AlZn2SbSO5 (P1)

This crystal was derived from ScZn2SbO6 (R3; itself a constructed crystal) by replacing 16.7% of the O by S in an ordered pattern, then replacing Sc by Al.

Our DFT code relaxed the cell in r2SCAN, with our DFT code's soft PAW datasets, plane waves to 500 eV, Gaussian smearing of 0.02 eV. That geometry also served for the hybrid HSE06 (VASP). A copy was also relaxed with PBEsol (our DFT code).

Computing times, on virtual CPUs of a shared AMD EPYC server
Method | k-points | One run
r2SCAN (our DFT code) | 6×6×6 | 1.9 min on 1 CPU
PBEsol (our DFT code) | 6×6×6 | 82 s on 1 CPU
r2SCAN+D3(BJ) (our DFT code) | 6×6×6 | 74 s on 1 CPU
HLE17 (VASP) | 6×6×6 | not given
PBE0 (VASP) | 3×3×3 | not given
HSE06 (VASP) | 3×3×3 | not given
One run is the wall time to compute the 10-atom cell from scratch, at fixed geometry with those k-points, plus any analysis of its bands, orbitals and charges, which differs between methods.

Spin-orbit coupling is left out of the properties listed below, though the crystal holds Sb. The formation energy's elemental references include the S8 molecule.

The crystal is triclinic (P1). Its primitive cell in extended XYZ format, in Å:
10
Lattice="-4.6003 -1.9047 2.5712 -4.5701 3.0932 -0.3923 -4.8004 -1.551 -2.7451" pbc="T T T"
S -7.558 1.354 0.608
O -7.343 -2.13 0.869
O -7.641 -0.074 -2.269
O -5.33 -1.236 -1.026
O -5.236 1.398 -1.227
O -5.119 0.132 1.526
Al -11.061 -0.595 -0.062
Zn -4.928 -1.75 2.349
Zn -7.166 -0.669 -0.425
Sb -4.103 0.086 -0.242

Property | Method and value
Band gap (eV) | r2SCAN gives 1.63, HSE06 gives 2.41, PBEsol gives 0.97
Formation energy (eV/atom) | r2SCAN gives −1.677, PBEsol gives −1.536
Volume per atom (Å³) | r2SCAN gives 11.86, PBEsol gives 11.84
Mean static permittivity | r2SCAN gives 14.9

In r2SCAN the gap is direct; the valence edge is mainly S p and O p. PBE0 typically makes a semiconductor's gap 0.5 eV too wide. The hybrid PBE0 in the program VASP disagrees on the band gap, giving 3.11 eV.

At 0 K, r2SCAN finds no imaginary vibration at the zone centre.